Relaxed crystal structures

ZrTiWS7 (Pmma), relaxed in r2SCAN+rVV10:
{"group": "Pmma", "cell": {"a": 22.965, "b": 3.385, "c": 6.169}, "sites": [["Zr", "2a", 0, 0, 0], ["Ti", "2d", 0, 0.5, 0.5], ["W", "2e", 0.25, 0, 0.1079], ["S", "2e", 0.25, 0, 0.7654], ["S", "4i", 0.062, 0, 0.3435], ["S", "4j", 0.0647, 0.5, 0.816], ["S", "4j", 0.1816, 0.5, 0.2046]]}

ZrTiWS7 (Pm), relaxed in r2SCAN+rVV10:
{"group": "Pm", "cell": {"a": 5.498, "b": 3.42, "c": 21.19, "beta": 89.44}, "sites": [["Zr", "1a", 0, 0, 0.067], ["Zr", "1b", 0.504, 0.5, 0.9409], ["S", "1b", 0.0029, 0.5, 0.977], ["S", "1a", 0.5006, 0, 0.0308], ["S", "1b", 0.184, 0.5, 0.1442], ["S", "1b", 0.8068, 0.5, 0.1432], ["S", "1a", 0.3183, 0, 0.8641], ["S", "1a", 0.6957, 0, 0.8642], ["S", "1a", 0.0041, 0, 0.2916], ["S", "1b", 0.5042, 0.5, 0.2921], ["Ti", "1a", 0.3421, 0, 0.3603], ["Ti", "1b", 0.8421, 0.5, 0.3606], ["S", "1a", 0.6775, 0, 0.429], ["S", "1b", 0.1773, 0.5, 0.4291], ["S", "1a", 0.0213, 0, 0.5712], ["S", "1b", 0.5214, 0.5, 0.5713], ["W", "1a", 0.6811, 0, 0.6429], ["W", "1b", 0.1811, 0.5, 0.6429], ["S", "1a", 0.0158, 0, 0.7145], ["S", "1b", 0.5161, 0.5, 0.7148]]}

ZrTiWS7 (P1), relaxed in r2SCAN+rVV10:
{"group": "P1", "cell": {"a": 6.468, "b": 11.796, "c": 21.722, "alpha": 83.11, "beta": 90.41, "gamma": 75.77}, "sites": [["Zr", "1a", 0, 0, 0.065], ["Zr", "1a", 0.2501, 0.2499, 0.0642], ["Zr", "1a", 0.501, 0.4992, 0.0644], ["Zr", "1a", 0.7509, 0.7493, 0.0651], ["Zr", "1a", 0.484, 0.0302, 0.9343], ["Zr", "1a", 0.7336, 0.2806, 0.9335], ["Zr", "1a", -0.0172, 0.5313, 0.9337], ["Zr", "1a", 0.2331, 0.7809, 0.9345], ["S", "1a", 0.1142, 0.145, 0.978], ["S", "1a", 0.3639, 0.3955, 0.9775], ["S", "1a", 0.614, 0.6455, 0.9783], ["S", "1a", 0.8644, 0.8951, 0.9788], ["S", "1a", 0.3697, 0.8851, 0.0211], ["S", "1a", 0.6195, 0.1354, 0.0204], ["S", "1a", 0.8697, 0.3851, 0.0199], ["S", "1a", 0.1199, 0.6347, 0.0206], ["S", "1a", 0.2805, 0.0489, 0.1373], ["S", "1a", 0.5336, 0.2971, 0.1355], ["S", "1a", 0.7859, 0.5467, 0.1354], ["S", "1a", 0.033, 0.7985, 0.1372], ["S", "1a", 0.9865, 0.1683, 0.1364], ["S", "1a", 0.24, 0.4159, 0.1371], ["S", "1a", 0.4911, 0.6642, 0.138], ["S", "1a", 0.7377, 0.9165, 0.1373], ["S", "1a", 0.7499, 0.1113, 0.8631], ["S", "1a", -0.0039, 0.3644, 0.8613], ["S", "1a", 0.2429, 0.6153, 0.8608], ["S", "1a", 0.497, 0.8621, 0.8628], ["S", "1a", 0.4549, 0.2306, 0.8604], ["S", "1a", 0.7007, 0.4825, 0.8616], ["S", "1a", 0.9494, 0.7342, 0.8629], ["S", "1a", 0.2036, 0.9823, 0.8617], ["S", "1a", -0.004, 0.0492, 0.2886], ["S", "1a", 0.4969, 0.0499, 0.2885], ["S", "1a", 0.1137, 0.3002, 0.2885], ["S", "1a", 0.6151, 0.3003, 0.289], ["S", "1a", 0.2451, 0.5504, 0.2886], ["S", "1a", 0.7458, 0.5501, 0.2897], ["S", "1a", 0.3642, 0.8002, 0.2885], ["S", "1a", 0.8642, 0.7992, 0.2896], ["Ti", "1a", 0.2038, 0.1183, 0.3566], ["Ti", "1a", 0.7036, 0.1183, 0.357], ["Ti", "1a", 0.3432, 0.3682, 0.3565], ["Ti", "1a", 0.8435, 0.3678, 0.3571], ["Ti", "1a", 0.4535, 0.6184, 0.3572], ["Ti", "1a", 0.9538, 0.618, 0.358], ["Ti", "1a", 0.5926, 0.8682, 0.3569], ["Ti", "1a", 0.0931, 0.8679, 0.3568], ["S", "1a", 0.4328, 0.1862, 0.4246], ["S", "1a", 0.9337, 0.1858, 0.4248], ["S", "1a", 0.5512, 0.4362, 0.4249], ["S", "1a", 0.0524, 0.4357, 0.4252], ["S", "1a", 0.6821, 0.6864, 0.4253], ["S", "1a", 0.1833, 0.6863, 0.4252], ["S", "1a", 0.8015, 0.9364, 0.4249], ["S", "1a", 0.3013, 0.9366, 0.4248], ["S", "1a", 0.0355, -0.0117, 0.5654], ["S", "1a", 0.5353, -0.0115, 0.5653], ["S", "1a", 0.1602, 0.2383, 0.5653], ["S", "1a", 0.6606, 0.2384, 0.5651], ["S", "1a", 0.2852, 0.4886, 0.5652], ["S", "1a", 0.7857, 0.4884, 0.565], ["S", "1a", 0.4103, 0.7387, 0.5653], ["S", "1a", 0.9108, 0.7384, 0.5652], ["W", "1a", 0.46, 0.1379, 0.6362], ["W", "1a", 0.9604, 0.1375, 0.6363], ["W", "1a", 0.585, 0.3879, 0.636], ["W", "1a", 0.0856, 0.3875, 0.6362], ["W", "1a", 0.7103, 0.6376, 0.636], ["W", "1a", 0.2108, 0.6376, 0.6363], ["W", "1a", 0.8353, 0.8875, 0.6363], ["W", "1a", 0.3354, 0.8877, 0.6364], ["S", "1a", 0.0536, -0.0459, 0.7074], ["S", "1a", 0.5543, -0.0449, 0.7072], ["S", "1a", 0.1787, 0.2045, 0.7075], ["S", "1a", 0.6787, 0.2052, 0.7069], ["S", "1a", 0.3042, 0.4545, 0.7075], ["S", "1a", 0.804, 0.4546, 0.7067], ["S", "1a", 0.4298, 0.7045, 0.7074], ["S", "1a", 0.9291, 0.704, 0.707]]}

ZrTiWS7 (P-1), relaxed in r2SCAN+rVV10:
{"group": "P-1", "cell": {"a": 6.506, "b": 11.94, "c": 21.407, "alpha": 89.75, "beta": 91.58, "gamma": 76.07}, "sites": [["Zr", "2i", 0.7566, -0.0011, 0.065], ["Zr", "2i", 0.0061, 0.2491, 0.0649], ["Zr", "2i", 0.2567, 0.4984, 0.0653], ["Zr", "2i", 0.5075, 0.7484, 0.0654], ["S", "2i", 0.1277, 0.8744, 0.0217], ["S", "2i", 0.377, 0.1246, 0.0214], ["S", "2i", 0.6271, 0.3743, 0.0211], ["S", "2i", 0.8776, 0.6242, 0.0215], ["S", "2i", 0.0362, 0.0649, 0.1366], ["S", "2i", 0.2864, 0.3139, 0.1367], ["S", "2i", 0.54, 0.5633, 0.1359], ["S", "2i", 0.7901, 0.8144, 0.1366], ["S", "2i", 0.7422, 0.1796, 0.1375], ["S", "2i", 0.9929, 0.4289, 0.1382], ["S", "2i", 0.246, 0.6776, 0.139], ["S", "2i", 0.4952, 0.928, 0.1383], ["W", "2i", 0.0545, 0.1035, 0.3594], ["W", "2i", 0.5545, 0.1035, 0.3598], ["W", "2i", 0.4024, 0.9044, 0.3638], ["W", "2i", 0.9031, 0.904, 0.364], ["Ti", "2i", 0.1697, 0.3758, 0.3592], ["Ti", "2i", 0.6696, 0.3755, 0.3595], ["Ti", "2i", 0.2879, 0.6361, 0.3634], ["Ti", "2i", 0.7888, 0.6348, 0.3635], ["S", "2i", 0.2641, 0.2036, 0.4257], ["S", "2i", 0.7649, 0.2033, 0.4258], ["S", "2i", 0.3849, 0.4593, 0.4275], ["S", "2i", 0.8857, 0.459, 0.4277], ["S", "2i", 0.5047, 0.7188, 0.4303], ["S", "2i", 0.0049, 0.7185, 0.4304], ["S", "2i", 0.6351, 0.9588, 0.4396], ["S", "2i", 0.1352, 0.9591, 0.4395], ["S", "2i", 0.6919, 0.8055, 0.2968], ["S", "2i", 0.1921, 0.8062, 0.2961], ["S", "2i", 0.5732, 0.5501, 0.2957], ["S", "2i", 0.0731, 0.5505, 0.295], ["S", "2i", 0.4551, 0.2891, 0.2936], ["S", "2i", 0.9545, 0.289, 0.2928], ["S", "2i", 0.3218, 0.0492, 0.283], ["S", "2i", 0.8213, 0.0475, 0.283]]}

ZrTiWS7 (Pm), relaxed in r2SCAN+rVV10:
{"group": "Pm", "cell": {"a": 5.645, "b": 3.403, "c": 21.017, "beta": 90.05}, "sites": [["Zr", "1a", 0, 0, 0.064], ["Ti", "1b", 0.558, 0.5, 0.9423], ["S", "1b", 1.0024, 0.5, 0.9746], ["S", "1a", 0.5221, 0, 0.0257], ["S", "1b", 0.194, 0.5, 0.14], ["S", "1b", 0.8259, 0.5, 0.143], ["S", "1a", 0.3569, 0, 0.8749], ["S", "1a", 0.7176, 0, 0.8678], ["S", "1a", 0.0412, 0, 0.2885], ["S", "1b", 0.5137, 0.5, 0.2922], ["Ti", "1a", 0.3689, 0, 0.363], ["Zr", "1b", 0.8689, 0.5, 0.3619], ["S", "1a", 0.6908, 0, 0.4356], ["S", "1b", 0.2148, 0.5, 0.4338], ["S", "1a", 0.0437, 0, 0.5773], ["S", "1b", 0.5438, 0.5, 0.5776], ["W", "1a", 0.7086, 0, 0.6494], ["W", "1b", 0.2085, 0.5, 0.6493], ["S", "1a", 0.0443, 0, 0.7211], ["S", "1b", 0.5441, 0.5, 0.7213]]}

ZrTiWS7 (P1), relaxed in r2SCAN+rVV10:
{"group": "P1", "cell": {"a": 5.815, "b": 9.524, "c": 21.595, "alpha": 90.41, "beta": 87.63, "gamma": 90.47}, "sites": [["Zr", "1a", 0, 0, 0.065], ["Zr", "1a", 0.3322, 0.3334, 0.0645], ["Zr", "1a", 0.6658, 0.667, 0.0647], ["Zr", "1a", 0.5195, -0.002, 0.9338], ["Zr", "1a", 0.8534, 0.3314, 0.9339], ["Zr", "1a", 0.1853, 0.6649, 0.9337], ["S", "1a", 0.1787, 0.1647, 0.9784], ["S", "1a", 0.5125, 0.4991, 0.9784], ["S", "1a", 0.8466, 0.8326, 0.9784], ["S", "1a", 0.339, 0.8326, 0.0202], ["S", "1a", 0.6728, 0.1657, 0.0201], ["S", "1a", 0.0066, 0.5, 0.0201], ["S", "1a", 0.3083, 0.115, 0.1376], ["S", "1a", 0.6439, 0.4451, 0.1351], ["S", "1a", 0.9717, 0.7801, 0.1378], ["S", "1a", 0.0007, 0.222, 0.1368], ["S", "1a", 0.338, 0.5546, 0.1379], ["S", "1a", 0.6674, 0.8907, 0.1359], ["S", "1a", 0.8471, 0.1102, 0.8604], ["S", "1a", 0.1844, 0.4435, 0.8613], ["S", "1a", 0.519, 0.7738, 0.8633], ["S", "1a", 0.5416, 0.2203, 0.8634], ["S", "1a", 0.8761, 0.5501, 0.8613], ["S", "1a", 0.2147, 0.8841, 0.8602], ["S", "1a", 0.1331, -0.0083, 0.288], ["S", "1a", 0.1345, 0.3278, 0.2883], ["S", "1a", 0.1342, 0.6603, 0.29], ["S", "1a", 0.6334, 0.1546, 0.2876], ["S", "1a", 0.6341, 0.4892, 0.2896], ["S", "1a", 0.6338, 0.8194, 0.2897], ["Ti", "1a", 0.4524, -0.002, 0.356], ["Ti", "1a", 0.453, 0.3312, 0.3568], ["Ti", "1a", 0.4507, 0.6645, 0.3587], ["Ti", "1a", 0.9532, 0.1514, 0.3555], ["Ti", "1a", 0.9527, 0.4849, 0.3572], ["Ti", "1a", 0.9514, 0.818, 0.358], ["S", "1a", 0.7699, -0.004, 0.4245], ["S", "1a", 0.7707, 0.3268, 0.4247], ["S", "1a", 0.7711, 0.6608, 0.4261], ["S", "1a", 0.2699, 0.1556, 0.4241], ["S", "1a", 0.2706, 0.488, 0.4255], ["S", "1a", 0.2705, 0.8242, 0.4257], ["S", "1a", 0.072, -0.0069, 0.5648], ["S", "1a", 0.071, 0.3268, 0.5655], ["S", "1a", 0.0714, 0.6591, 0.5655], ["S", "1a", 0.5712, 0.1603, 0.565], ["S", "1a", 0.571, 0.4931, 0.5657], ["S", "1a", 0.572, 0.8257, 0.565], ["W", "1a", 0.73, -0.0056, 0.6356], ["W", "1a", 0.7292, 0.3278, 0.6364], ["W", "1a", 0.7298, 0.661, 0.6365], ["W", "1a", 0.2292, 0.161, 0.636], ["W", "1a", 0.2296, 0.4944, 0.6367], ["W", "1a", 0.2298, 0.8279, 0.6358], ["S", "1a", 0.0493, -0.0051, 0.7066], ["S", "1a", 0.049, 0.3279, 0.7074], ["S", "1a", 0.0506, 0.6628, 0.7074], ["S", "1a", 0.5495, 0.1609, 0.7066], ["S", "1a", 0.5498, 0.4952, 0.7077], ["S", "1a", 0.5497, 0.8295, 0.7066]]}

WS2 (C2/m), no spin, relaxed in r2SCAN+rVV10:
{"group": "I2/m", "cell": {"a": 5.711, "b": 3.246, "c": 11.895, "beta": 94.26}, "sites": [["W", "4i", 0.4457, 0, 0.2444], ["S", "4i", 0.1827, 0, 0.3941], ["S", "4i", 0.818, 0, 0.1419]]}

TiWS4 (P3m1), no spin, relaxed in r2SCAN+rVV10:
{"group": "P3m1", "cell": {"a": 3.266, "c": 12.187}, "sites": [["Ti", "1a", 0, 0, 0], ["S", "1b", "1/3", "2/3", 0.1201], ["S", "1c", "2/3", "1/3", 0.8797], ["W", "1b", "1/3", "2/3", 0.5003], ["S", "1a", 0, 0, 0.3747], ["S", "1a", 0, 0, 0.6257]]}
